Relaxed structures: amorphous SiO2/HfO2 with an oxide layer of 75% Sn and 25% Ta

Each slab has the added oxide between SiO2 below and HfO2 above. Learned potentials melted, quenched and relaxed it. DFT then relaxed only its middle, for up to 12 steps.

A slab (Hf24O113Si24Sn6Ta2), relaxed in r2SCAN:
169
Lattice="10.5 0 0 0 10.5 0 0 0 30" pbc="T T F"
O 2.996 5.014 5.308
O 5.246 6.572 5.648
O 5.366 3.873 5.709
Si 4.455 5.193 6.011
O 7.318 8.254 6.243
O 0.257 4.085 6.272
O 7.016 1.911 6.447
Si 1.819 4.564 6.375
O 10.146 8.079 6.597
Si 5.887 7.631 6.733
O 3.101 0.407 6.829
O 2.465 3.141 6.896
Si 5.922 2.995 6.969
O 1.563 6.036 7.039
O 4.772 8.794 6.986
Si 8.675 8.676 7.081
O 8.685 10.321 7.13
O 2.119 8.527 7.415
Si 8.118 1.306 7.481
Si 0.922 7.451 7.478
Si 3.167 1.871 7.577
O 9.255 2.443 7.592
Si 3.418 9.474 7.562
O 4.739 2.2 7.725
Si 10.026 3.853 7.726
O 4.248 5.209 7.668
O 6.521 4.073 8.06
O 9.201 5.213 8.126
O 6.17 6.789 8.107
O 8.483 7.932 8.506
Si 5.619 5.339 8.579
O 7.323 1.287 8.896
O 0.644 3.569 8.879
O 2.486 1.594 9.032
Si 9.276 6.598 9.025
O 0.328 7.123 8.971
O 3.622 9.763 9.165
Si 2.71 0.303 10.011
O 5.477 5.284 10.13
O 1.21 10.247 10.319
Si 7.424 0.691 10.417
Si 0.748 3.469 10.503
O 8.709 6.423 10.523
O 8.999 0.239 10.582
O 6.286 10.039 10.642
O 2.174 4.061 11.044
O 0.509 1.991 11.075
Si 0.009 0.472 11.168
O 10.044 4.258 11.242
O 3.708 0.447 11.298
O 4.378 8.348 11.334
O 7.011 1.779 11.531
Si 4.95 9.864 11.581
Si 5.689 5.43 11.697
O 1.183 8.097 11.818
O 6.658 6.637 12.12
Si 8.286 6.715 12.059
O 4.124 5.631 12.161
O 6.24 4.096 12.32
Sn 2.949 7.42 12.258
Si 2.735 4.598 12.475
O 8.705 8.164 12.644
O 0.008 0.04 12.74
Si 6.949 2.734 12.832
Si 9.632 4.163 12.826
O 8.979 5.641 13.064
O 1.935 5.868 13.055
O 5.322 10.067 13.145
O 8.503 3.05 13.162
Sn 10.483 8.661 13.219
O 3.34 3.444 13.376
O 0.476 3.774 13.641
O 3.274 8.313 14.004
O 6.046 2.286 14.087
Hf 4.332 2.92 14.97
O 0.826 8.088 15.013
Hf 4.815 9.746 14.998
Si 2.481 7.884 15.369
O 5.551 7.91 15.39
O 3.791 1.032 15.547
O 0.812 1.256 15.459
Sn 0.583 3.202 15.546
O 9.263 4.157 15.699
O 8.631 8.613 15.848
O 2.697 6.488 16.043
O 2.486 3.535 16.139
O 4.952 4.381 16.099
O 3.074 9.168 16.211
O 6.083 10.365 16.486
Hf 2.098 0.459 16.625
Sn 6.963 7.918 16.666
Sn 10.133 7.96 16.878
O 7.915 6.265 17.161
Hf 3.538 5.112 17.291
O 0.736 9.543 17.298
Ta 8.993 4.724 17.439
O 0.149 6.119 17.405
O 10.472 3.135 17.532
Si 6.223 10.401 18.105
O 6.552 8.812 18.409
O 2.11 1.003 18.547
O 7.603 3.853 18.493
O 3.965 6.602 18.615
O 7.343 0.968 18.654
O 4.936 0.753 18.776
O 4.572 3.895 18.765
O 1.977 4.585 18.873
O 9.614 8.12 18.888
O 10.062 0.885 19.201
Hf 6.059 2.602 19.224
O 9.871 4.742 19.237
O 1.711 7.819 19.224
Sn 0.77 2.584 19.293
Hf 0.671 9.681 19.4
Ta 0.851 6.15 19.525
Hf 3.65 7.597 20.369
Hf 3.548 0.717 20.468
Hf 8.532 0.813 20.536
Hf 3.507 4.349 20.482
O 7.568 6.15 20.5
O 2.319 2.586 20.573
Hf 8.436 4.392 20.61
Hf 8.41 7.966 20.581
O 7.394 2.608 20.74
O 7.449 9.678 20.725
O 2.117 9.909 20.677
O 4.824 2.551 20.913
O 9.989 2.754 20.922
O 2.227 6.005 20.868
O 4.6 9.456 20.86
O 4.744 6.02 21.028
O 10.138 6.348 20.99
O 9.943 9.551 21.007
O 3.62 0.86 22.624
O 8.871 0.861 22.614
O 3.621 4.339 22.623
O 8.871 4.338 22.615
O 3.633 7.849 22.619
O 8.884 7.849 22.61
O 0.901 0.851 22.82
O 6.149 0.851 22.819
O 0.901 4.344 22.821
O 6.15 4.344 22.819
O 0.911 7.847 22.811
O 6.16 7.848 22.807
Hf 5.032 2.598 23.11
Hf 10.284 2.597 23.104
Hf 5.045 6.097 23.101
Hf 10.297 6.095 23.097
Hf 5.044 9.598 23.103
Hf 10.297 9.598 23.095
Hf 2.374 0.848 24.211
Hf 7.627 0.85 24.202
Hf 2.376 4.344 24.21
Hf 7.628 4.344 24.203
Hf 2.382 7.846 24.204
Hf 7.634 7.847 24.195
O 1.227 2.597 24.633
O 3.67 2.6 24.592
O 6.479 2.599 24.632
O 8.921 2.599 24.583
O 1.238 6.1 24.628
O 3.679 6.096 24.574
O 6.489 6.102 24.623
O 8.929 6.096 24.565
O 1.237 9.594 24.626
O 3.678 9.6 24.575
O 6.49 9.595 24.625
O 8.929 9.601 24.564

A slab (Hf24O113Si24Sn6Ta2), relaxed in r2SCAN:
169
Lattice="10.5 0 0 0 10.5 0 0 0 30" pbc="T T F"
O 10.183 8.895 5.428
O 0.717 1.18 5.651
O 9.416 6.224 5.699
O 10.373 3.712 5.777
O 7.665 4.291 6.049
O 4.187 0.811 6.146
Si 0.645 10.102 6.123
O 5.076 3.48 6.191
Si 9.2 7.764 6.194
O 7.568 8.087 6.248
O 2.51 2.918 6.328
O 2.205 9.547 6.279
Si 9.216 4.729 6.353
Si 0.905 2.618 6.454
O 4.89 8.663 6.601
Si 3.995 2.358 6.72
Si 6.223 4.49 6.797
O 5.842 6.102 6.758
Si 3.746 9.859 6.82
Si 6.169 7.696 7.057
O 10.27 10.38 7.457
O 9.73 7.758 7.729
O 9.373 4.705 7.983
O 0.59 2.769 8.074
O 4.166 2.169 8.34
O 6.368 3.982 8.325
O 3.679 10.112 8.44
Si 9.988 9.17 8.47
O 6.127 0.39 8.621
O 6.428 7.874 8.68
Si 10.389 3.931 8.996
O 3.667 4.919 9.035
Si 4.596 0.791 9.103
O 3.729 7.794 9.069
O 0.977 9.071 9.091
O 8.571 9.499 9.147
Si 5.235 4.585 9.443
O 1.091 4.842 9.422
Si 7.456 0.055 9.59
O 8.324 1.394 9.826
Si 5.207 7.545 9.772
Si 2.301 8.357 9.797
Si 2.456 5.332 10.064
O 5.683 6.005 10.074
O 9.486 3.568 10.307
O 2.001 6.879 10.418
O 4.806 1.061 10.688
O 5.12 3.616 10.691
O 2.541 9.367 11.022
Si 8.649 2.383 11.067
O 7.146 9.944 11.093
O 5.161 8.304 11.18
Si 5.494 2.322 11.529
O 2.683 4.772 11.57
O 7.122 2.561 11.691
O 0.014 6.612 12.194
O 9.571 1.934 12.305
O 9.527 9.189 12.277
Si 7.893 9.259 12.321
Sn 3.726 8.906 12.499
O 2.134 2.105 12.653
O 8.008 7.476 12.693
Sn 1.726 5.861 12.9
O 4.822 2.27 12.973
Si 9.726 7.722 13.009
O 5.165 5.965 13.247
Sn 7.007 5.569 13.255
O 3.463 0.056 13.53
Sn 0.472 2.605 13.525
O 2.898 7.326 13.501
Si 3.403 1.66 13.584
O 7.392 9.964 13.655
O 5.191 8.66 13.844
O 0.817 4.489 13.962
O 7.835 4.015 14.148
O 10.076 7.745 14.54
Si 6.183 9.649 14.691
O 3.224 2.396 15.026
Hf 5.043 6.982 15.112
O 0.235 1.633 15.183
O 5.667 0.441 15.402
O 6.739 5.85 15.464
Si 7.326 4.341 15.749
O 6.598 8.411 15.686
O 3.928 5.51 16.119
O 6.026 3.433 16.187
O 8.235 1.549 16.315
O 3.861 7.952 16.348
O 1.56 6.739 16.535
O 8.935 9.498 16.49
Ta 9.885 0.703 16.604
Hf 3.918 3.392 16.581
Hf 0.035 7.99 16.564
O 0.93 9.855 16.706
O 8.511 4.265 16.799
Hf 6.374 1.392 17.031
Si 3.08 6.694 17.008
O 8.836 6.965 17.237
Ta 7.511 8.343 17.502
O 4.545 1.963 17.826
O 6.616 10.086 17.901
O 2.93 4.207 18.035
O 6.201 7.157 18.061
O 10.062 1.009 18.447
O 1.971 1.505 18.368
Sn 8.834 4.998 18.628
O 3.292 6.769 18.632
O 0.089 8.423 18.563
O 0.152 5.603 18.831
Hf 1.42 10.066 18.826
O 6.975 1.843 18.94
O 3.408 9.941 19.208
O 6.93 4.923 19.33
O 7.968 8.588 19.42
Hf 3.452 1.673 19.751
O 9.001 3.417 19.931
Hf 3.228 4.844 19.857
Hf 6.918 10.356 19.948
Hf 0.215 2.275 20.051
O 4.73 3.416 20.135
Sn 6.697 6.97 20.079
Hf 0.171 7.16 20.107
Hf 3.596 8.126 20.226
Hf 6.758 3.125 20.333
O 1.942 3.294 20.303
O 1.652 8.614 20.403
O 5.564 8.693 20.366
O 5.261 0.864 20.646
O 4.879 6.149 20.63
O 8.676 6.334 20.553
O 1.525 0.734 20.654
O 8.55 0.68 20.711
O 1.835 6.081 20.699
O 3.414 2.104 22.259
O 6.913 2.101 22.26
O 10.42 2.106 22.261
O 3.412 7.353 22.258
O 6.917 7.35 22.256
O 10.424 7.356 22.259
O 3.41 4.826 22.456
O 6.913 4.824 22.453
O 10.414 4.826 22.452
O 3.415 10.076 22.459
O 6.914 10.074 22.453
O 10.416 10.076 22.458
Hf 1.665 0.691 22.745
Hf 5.163 0.69 22.744
Hf 8.663 0.688 22.745
Hf 1.663 5.943 22.742
Hf 5.161 5.938 22.738
Hf 8.662 5.938 22.74
Hf 3.41 3.353 23.845
Hf 6.91 3.352 23.844
Hf 10.413 3.355 23.845
Hf 3.414 8.602 23.845
Hf 6.914 8.6 23.842
Hf 10.417 8.604 23.846
O 1.664 2.062 24.218
O 5.162 2.057 24.218
O 8.659 2.057 24.216
O 1.664 7.31 24.218
O 5.165 7.305 24.211
O 8.665 7.307 24.211
O 1.66 4.504 24.271
O 5.162 4.498 24.266
O 8.662 4.499 24.267
O 5.166 9.747 24.269
O 8.662 9.748 24.27
O 1.666 9.752 24.275

A slab (Hf24O113Si24Sn6Ta2), relaxed in r2SCAN:
169
Lattice="10.5 0 0 0 10.5 0 0 0 30" pbc="T T F"
O 1.71 0.561 5.473
O 2.025 3.406 5.6
O 8.828 3.955 5.911
O 2.77 6.049 5.863
O 9.518 6.581 5.853
O 10.242 9.147 5.947
O 4.935 7.755 5.976
O 2.35 8.626 5.981
Si 1.447 2 6.194
O 10.325 1.927 6.316
Si 1.227 9.735 6.316
O 7.623 1.511 6.421
Si 3.375 7.465 6.431
O 7.717 8.217 6.527
Si 2.111 4.739 6.577
Si 9.323 7.994 6.635
Si 8.882 2.516 6.688
Si 9.522 5.212 6.695
Si 6.15 8.318 6.947
O 5.924 9.937 7.04
O 0.576 4.932 7.075
Si 6.875 0.625 7.588
O 2.175 1.933 7.651
O 3.033 4.495 7.872
O 1.116 10.161 7.906
O 8.635 5.38 8.063
O 3.365 7.484 8.056
O 9.944 7.774 8.141
O 8.842 2.826 8.286
O 5.944 7.46 8.327
O 8.086 10.448 8.433
O 5.98 1.523 8.58
Si 1.67 0.915 8.803
Si 8.258 4.146 9.038
Si 4.543 7.228 9.146
O 0.163 1.352 9.305
O 6.67 3.954 9.261
Si 3.367 4.547 9.443
Si 9.324 0.434 9.536
Si 5.727 2.668 9.681
Si 9.893 7.985 9.737
O 4.2 3.202 9.817
O 4.412 5.75 9.757
O 2.757 0.643 9.944
O 9.964 9.553 10.099
O 1.998 4.834 10.281
O 0.685 7.187 10.314
O 4.321 8.307 10.334
O 8.456 7.548 10.387
O 8.974 4.195 10.484
O 8.553 1.199 10.734
O 6.097 1.898 11.059
Si 1.281 5.974 11.221
O 6.988 9.714 11.342
Si 2.477 0.591 11.554
Si 7.218 0.828 11.554
Si 7.616 8.227 11.615
O 1.221 1.569 11.778
O 6.308 7.255 11.868
O 2.161 9.572 12.003
Si 9.352 4.346 12.052
O 0.028 5.455 12.086
Sn 3.505 8.166 12.088
O 2.421 6.531 12.264
O 3.727 1.11 12.472
O 9.969 3.071 12.854
O 8.021 4.726 12.882
O 8.595 8.141 12.903
O 2.061 3.765 13.018
O 7.362 1.126 13.118
Si 0.978 2.528 13.06
O 4.773 4.952 13.245
Sn 6.478 5.817 13.162
O 4.211 8.369 13.878
Sn 3.172 4.697 14.291
Sn 3.438 1.413 14.396
O 1.423 1.668 14.363
Si 6.922 0.688 14.599
O 5.293 0.377 14.688
O 6.838 6.788 14.828
Sn 8.489 8.002 14.866
O 7.67 9.816 15.015
O 3.755 3.088 15.444
O 9.775 6.642 15.401
O 2.142 5.777 15.528
O 7.243 1.919 15.582
Hf 4.444 9.058 15.716
O 3.135 0.178 15.911
O 9.777 3.403 16.391
O 4.484 7.089 16.374
O 5.648 4.511 16.516
Hf 9.944 5.309 16.908
Hf 6.46 6.25 16.875
O 7.866 8.045 16.864
O 2.662 8.67 16.951
Sn 8.332 2.314 17.161
Ta 2.654 6.699 17.168
O 5.755 9.577 17.186
O 8.12 5.329 17.397
O 8.298 0.199 17.581
Hf 4.614 3.305 17.563
Si 7.293 9.379 17.609
Ta 2.295 10.492 17.724
O 0.522 0.123 17.824
O 0.841 6.663 17.83
O 3.248 4.886 17.888
O 3.132 1.751 18.134
O 6.573 2.497 18.267
O 6.035 6.702 18.695
O 9.593 2.046 18.818
O 3.212 7.111 19.006
O 10.18 4.894 19.175
O 7.628 9.065 19.207
Hf 9.441 10.438 19.331
O 2.805 9.997 19.473
O 4.534 3.569 19.669
O 10.362 8.745 19.688
Hf 3.241 5.186 19.953
Hf 10.268 6.813 20.003
Hf 3.029 1.934 20.264
Hf 6.758 2.32 20.342
Hf 10.179 3.211 20.31
O 1.904 3.673 20.273
Hf 6.613 7.586 20.286
Hf 3.413 8.366 20.525
O 5.169 8.959 20.569
O 8.177 0.859 20.71
O 1.159 1.24 20.739
O 8.227 3.565 20.654
O 8.391 6.612 20.749
O 4.898 1.281 20.823
O 1.551 6.361 20.816
O 4.709 6.324 20.882
O 3.103 2.343 22.436
O 10.097 2.347 22.43
O 6.604 2.35 22.441
O 3.112 7.591 22.431
O 6.619 7.598 22.435
O 10.102 7.593 22.426
O 3.109 5.064 22.631
O 6.608 5.071 22.638
O 10.107 5.065 22.627
O 3.111 10.316 22.623
O 6.609 10.32 22.63
O 10.105 10.319 22.62
Hf 1.356 0.931 22.909
Hf 4.859 0.934 22.921
Hf 8.356 0.939 22.915
Hf 1.358 6.178 22.913
Hf 4.859 6.182 22.92
Hf 8.361 6.186 22.917
Hf 3.104 3.593 24.023
Hf 6.605 3.6 24.027
Hf 10.104 3.594 24.019
Hf 3.11 8.845 24.014
Hf 6.614 8.848 24.019
Hf 10.108 8.847 24.009
O 1.349 2.297 24.384
O 4.851 2.3 24.397
O 8.357 2.305 24.393
O 1.355 4.741 24.447
O 8.358 4.748 24.448
O 1.358 7.55 24.379
O 4.864 7.551 24.39
O 8.368 7.554 24.392
O 1.359 9.991 24.434
O 4.859 9.991 24.443
O 8.361 9.998 24.441
O 4.853 4.744 24.451

A slab (Hf24O113Si24Sn6Ta2), relaxed in r2SCAN:
169
Lattice="10.5 0 0 0 10.5 0 0 0 30" pbc="T T F"
O 8.546 9.016 5.45
O 9.991 1.163 5.647
O 8.214 6.169 5.679
O 1.482 3.083 6.075
O 9.409 3.753 6.092
Si 7.879 7.685 6.213
Si 9.007 10.452 6.201
O 6.736 4.058 6.275
O 7.59 0.715 6.418
Si 10.462 2.546 6.436
O 2.165 5.665 6.359
O 6.249 7.796 6.368
Si 8.198 4.75 6.522
O 4.088 3.887 6.696
O 3.49 7.952 6.662
Si 2.477 4.132 6.843
O 5.176 10.099 6.884
Si 4.969 8.501 7.106
Si 5.566 3.624 7.324
Si 2.273 7.023 7.257
O 0.841 7.789 7.306
Si 6.334 0.602 7.436
O 9.816 9.944 7.526
O 5.664 2.043 7.636
O 8.616 7.689 7.651
O 10.492 2.224 8.018
Si 10.016 8.405 8.027
O 8.33 4.993 8.139
O 2.137 4.033 8.428
O 5.89 4.426 8.723
O 4.992 8.235 8.695
O 6.987 0.029 8.801
O 2.608 6.528 8.782
Si 7.31 4.896 9.403
Si 10.371 1.399 9.491
Si 1.98 5.226 9.553
O 0.009 8.378 9.573
O 0.98 0.236 9.776
O 6.819 6.399 9.798
O 9.056 0.488 9.997
O 0.414 5.264 10.006
Si 5.908 7.712 9.973
Si 7.604 10.299 10.218
O 7.066 8.78 10.493
O 0.11 2.529 10.613
O 8.294 4.34 10.559
Si 0.816 9.344 10.633
O 2.882 5.263 10.903
O 4.686 7.431 11.012
Si 9.7 5.048 11.094
O 2.314 9.293 11.299
O 7.005 0.6 11.486
O 9.268 6.554 11.548
O 4.276 0.477 11.67
Si 3.979 6.162 11.727
O 5.228 5.179 11.992
O 10.458 8.938 11.979
O 5.756 2.704 12.057
Si 5.625 1.122 12.216
Si 2.896 10.412 12.359
O 10.152 4.314 12.469
O 1.919 1.167 12.614
Sn 0.354 2.392 12.597
Si 9.732 7.647 12.636
O 9.51 1.017 13.026
Si 5.361 3.951 12.995
O 3.3 6.626 13.134
O 8.354 8.4 13.191
O 5.96 0.673 13.732
O 3.979 3.625 13.735
O 5.74 8.101 13.697
Sn 7.894 0.373 13.801
O 0.052 6.901 13.836
O 3.283 9.726 13.8
O 6.563 4.34 14.005
O 1.04 3.342 14.279
Si 7.201 8.037 14.312
Hf 3.899 7.907 14.488
Sn 0.324 5.183 14.81
O 7.558 6.637 15.048
O 8.903 4.384 15.212
Si 7.359 5.043 15.201
O 7.473 9.373 15.242
Hf 2.968 3.217 15.351
O 8.097 1.328 15.509
O 2.04 1.493 15.978
O 2.109 4.94 15.968
O 2.392 8.446 15.983
O 4.912 7.245 16.116
O 4.57 2.612 16.309
O 9.866 9.101 16.267
Sn 2.924 10.305 16.451
O 6.814 4.489 16.619
Hf 8.694 2.907 16.746
O 0.114 6.226 16.666
O 4.9 10.077 16.724
Ta 8.618 10.336 16.89
O 9.967 1.319 16.966
O 0.095 3.582 17.185
Hf 0.706 8.197 17.416
Hf 5.695 8.207 17.598
Sn 5.327 1.484 17.725
O 7.332 1.426 17.811
O 7.238 9.388 17.89
O 1.46 10.052 17.948
Ta 1.032 5.093 18.013
Hf 1.123 1.709 18.08
O 3.343 1.009 18.257
O 2.316 3.598 18.394
O 2.059 6.75 18.403
O 8.202 3.75 18.508
O 7.065 6.77 18.468
Sn 6.48 4.833 18.712
O 9.252 10.387 18.743
O 5.318 3.151 19.018
O 10.033 7.781 18.951
O 4.423 8.444 19.072
O 10.314 5.139 19.458
O 4.729 5.524 19.543
O 5.529 0.366 19.571
O 0.156 2.226 19.691
Hf 7.626 0.102 19.764
Hf 8.577 7.059 19.949
Hf 3.583 3.624 20.018
Hf 3.319 6.993 20.006
Hf 3.626 10.416 20.028
Hf 9.226 3.432 20.188
O 7.71 5.197 20.522
O 2.809 1.766 20.557
O 7.859 1.911 20.598
O 2.433 5.207 20.589
O 7.635 8.71 20.57
O 2.487 8.795 20.593
O 3.701 0.022 22.192
O 8.953 0.024 22.201
O 3.699 3.526 22.194
O 8.95 3.527 22.201
O 3.701 7.024 22.193
O 8.952 7.023 22.2
O 1.173 0.029 22.392
O 6.425 0.031 22.392
O 1.171 3.529 22.389
O 6.424 3.53 22.392
O 1.174 7.028 22.391
O 6.426 7.03 22.394
Hf 2.287 1.78 22.677
Hf 7.539 1.78 22.684
Hf 2.288 5.279 22.677
Hf 7.54 5.279 22.686
Hf 2.289 8.778 22.678
Hf 7.541 8.78 22.685
Hf 4.952 0.028 23.778
Hf 10.205 0.028 23.784
Hf 4.952 3.528 23.778
Hf 10.205 3.528 23.783
Hf 4.952 7.029 23.779
Hf 10.204 7.028 23.783
O 3.657 1.777 24.148
O 3.659 5.28 24.149
O 0.85 1.78 24.205
O 6.098 1.779 24.205
O 8.909 1.78 24.157
O 0.852 5.278 24.204
O 6.099 5.278 24.206
O 8.91 5.28 24.159
O 0.851 8.78 24.204
O 3.659 8.776 24.15
O 6.099 8.781 24.205
O 8.911 8.776 24.158

A slab (Hf24O113Si24Sn6Ta2), relaxed in r2SCAN:
169
Lattice="10.5 0 0 0 10.5 0 0 0 30" pbc="T T F"
O 1.194 2.421 5.379
O 9.444 0.815 5.739
O 3.773 2.955 5.804
O 1.853 4.984 5.762
O 1.628 7.661 5.857
O 5.391 8.342 6.013
O 7.312 9.922 6.038
Si 2.246 3.444 6.097
O 3.962 6.274 6.083
O 5.031 0.62 6.153
Si 0.433 1.247 6.201
O 1.341 10.381 6.158
O 9.752 8.802 6.327
Si 2.404 6.354 6.452
O 6.418 5.698 6.584
Si 0.856 8.887 6.595
Si 5.823 9.786 6.627
Si 8.786 10.09 6.59
Si 4.861 2.137 6.711
O 6.269 3.005 6.723
Si 5.295 6.881 6.726
Si 6.443 4.4 7.576
O 0.125 1.775 7.704
O 2.088 3.343 7.696
O 2.34 6.485 8.081
O 1.108 8.76 8.193
O 8.699 10.322 8.206
O 4.353 1.982 8.262
O 5.27 7.155 8.328
O 5.719 9.681 8.255
O 5.158 4.375 8.572
O 7.704 4.504 8.607
Si 0.986 2.712 8.684
Si 1.553 7.498 9.094
Si 5.941 8.342 9.184
Si 4.524 3.165 9.333
O 0.121 3.906 9.331
O 7.519 8.36 9.495
O 0.361 6.601 9.657
Si 8.145 9.871 9.673
O 1.705 1.708 9.787
O 3.213 3.794 10.007
O 6.952 0.334 10.308
Si 7.751 4.588 10.286
Si 0.123 5.174 10.35
O 2.345 8.127 10.326
O 5.658 2.691 10.371
O 5.104 8.346 10.559
O 9.338 9.71 10.74
O 6.406 5.37 10.803
O 9.085 5.373 10.788
O 4.198 0.824 10.915
Si 5.796 1.212 11.05
Si 2.613 1.291 11.089
O 7.938 3.248 11.23
Si 2.739 4.083 11.525
O 1.316 4.889 11.458
Si 2.058 8.842 11.748
O 1.987 10.452 11.69
O 2.547 2.573 12.125
O 3.973 4.899 12.181
Si 5.556 5.34 12.204
Si 4.889 8.254 12.155
O 0.591 8.505 12.336
Si 9.764 9.479 12.292
O 6.374 1.62 12.558
O 3.32 8.323 12.624
Si 7.314 2.997 12.72
O 5.527 6.874 12.722
O 5.553 9.635 12.68
O 9.958 0.443 12.931
O 6.36 4.27 13.134
O 8.68 8.671 13.207
O 8.412 2.793 13.874
Sn 5.721 10.404 14.453
Sn 9.332 1.211 14.63
O 4.535 1.48 14.789
O 7.64 0.155 14.871
O 6.354 8.435 15.005
Ta 8.271 8.58 15.079
O 0.898 1.421 15.162
O 9.165 7.004 15.529
O 9.869 9.835 15.637
O 0.76 4.794 16.355
O 4.832 10.092 16.373
Sn 0.889 2.874 16.547
O 5.079 6.598 16.547
Sn 1.102 10.232 16.518
O 9.43 2.205 16.573
Ta 4.557 1.638 16.682
O 3.977 3.48 16.713
O 6.389 1.914 16.817
O 2.006 8.576 16.933
O 7.723 8.787 16.978
O 2.455 1.216 17.135
O 8.168 4.769 17.105
Hf 9.735 5.904 17.093
Hf 5.65 8.414 17.216
Sn 5.013 4.993 17.542
Hf 7.841 2.943 17.709
O 1.285 2.999 18.501
O 9.683 7.474 18.454
O 6.123 3.788 18.681
O 0.948 10.294 18.707
O 4.393 1.437 18.827
O 6.698 7.128 18.783
O 4.264 8.539 18.796
O 6.345 9.845 18.796
Sn 2.314 8.581 18.948
Hf 8.1 8.845 18.919
O 10.315 4.984 19.003
O 3.861 5.212 19.096
Hf 2.42 1.433 19.324
O 1.634 6.765 19.311
Hf 1.983 4.732 19.424
O 8.56 2.636 19.494
O 8.868 10.495 19.637
O 2.97 10.164 20.247
Hf 5.066 10.101 20.288
O 3.042 3.108 20.358
Hf 5.053 3.215 20.434
Hf 10.197 6.743 20.373
Hf 9.653 3.71 20.629
Hf 10.434 10.318 20.639
Hf 6.861 6.654 20.658
O 8.536 7.9 20.699
O 0.76 1.6 20.936
O 8.595 5.33 20.853
O 5.824 1.463 21.029
O 0.754 8.495 20.974
O 0.891 4.938 21.13
O 5.957 4.903 21.116
O 5.985 8.475 21.114
O 4.763 3.247 22.729
O 10.014 3.248 22.727
O 4.762 6.75 22.728
O 10.012 6.75 22.726
O 4.762 10.247 22.726
O 10.012 10.25 22.726
O 2.041 3.241 22.924
O 7.291 3.242 22.924
O 2.041 6.739 22.923
O 7.291 6.74 22.925
O 2.041 10.241 22.923
O 7.291 10.241 22.922
Hf 0.927 1.491 23.212
Hf 6.178 1.49 23.211
Hf 0.928 4.991 23.211
Hf 6.178 4.992 23.213
Hf 0.928 8.491 23.209
Hf 6.178 8.491 23.212
Hf 3.514 3.24 24.313
Hf 8.765 3.241 24.313
Hf 3.513 6.74 24.312
Hf 8.764 6.741 24.311
Hf 3.514 10.239 24.311
Hf 8.764 10.241 24.312
O 2.369 1.49 24.737
O 4.809 1.492 24.683
O 7.619 1.491 24.736
O 10.059 1.496 24.685
O 2.368 4.989 24.738
O 4.809 4.995 24.684
O 7.619 4.991 24.74
O 10.059 4.996 24.682
O 2.368 8.489 24.735
O 4.809 8.495 24.684
O 7.619 8.491 24.737
O 10.06 8.496 24.682
